Relaxed structures: CuCdHgGaSe4

In CuCdHgGaSe4, every Se atom was replaced by S or Te. Each began in the structure of CuCdHgGaSe4, and the atoms and the lattice relaxed within its symmetry.

CuCdHgGaSe4 (I-4), relaxed in PBEsol (Quantum ESPRESSO):
{"group": "I-4", "cell": {"a": 5.779, "c": 11.858}, "sites": [["Cd", "2d", 0, 0.5, 0.75], ["Cu", "2a", 0, 0, 0], ["Ga", "2b", 0, 0, 0.5], ["Hg", "2c", 0, 0.5, 0.25], ["Se", "8g", 0.2455, 0.7514, 0.8904]]}

CuCdHgGaS4 (I-4), relaxed in PBEsol (Quantum ESPRESSO):
{"group": "I-4", "cell": {"a": 5.496, "c": 11.336}, "sites": [["Cd", "2d", 0, 0.5, 0.75], ["Cu", "2a", 0, 0, 0], ["Ga", "2b", 0, 0, 0.5], ["Hg", "2c", 0, 0.5, 0.25], ["S", "8g", 0.2471, 0.7495, 0.892]]}

CuCdHgGaTe4 (I-4), relaxed in PBEsol (Quantum ESPRESSO):
{"group": "I-4", "cell": {"a": 6.205, "c": 12.652}, "sites": [["Cd", "2d", 0, 0.5, 0.75], ["Cu", "2a", 0, 0, 0], ["Ga", "2b", 0, 0, 0.5], ["Hg", "2c", 0, 0.5, 0.25], ["Te", "8g", 0.2434, 0.245, 0.8878]]}

CuCdHgGaS4 (I-4), held on the lattice of CuCdHgGaSe4, relaxed in r2SCAN (VASP):
{"group": "I-4", "cell": {"a": 5.834, "c": 11.927}, "sites": [["Cd", "2d", 0, 0.5, 0.75], ["Cu", "2a", 0, 0, 0], ["Ga", "2b", 0, 0, 0.5], ["Hg", "2c", 0, 0.5, 0.25], ["S", "8g", 0.2416, 0.2459, 0.6081]]}

CuCdHgGaS4 (I-4), held on the lattice of CuCdHgGaSe4, relaxed in PBEsol (Quantum ESPRESSO):
{"group": "I-4", "cell": {"a": 5.779, "c": 11.856}, "sites": [["Cd", "2c", 0, 0.5, 0.25], ["Cu", "2b", 0, 0, 0.5], ["Ga", "2a", 0, 0, 0], ["Hg", "2d", 0, 0.5, 0.75], ["S", "8g", 0.2465, 0.25, 0.1081]]}
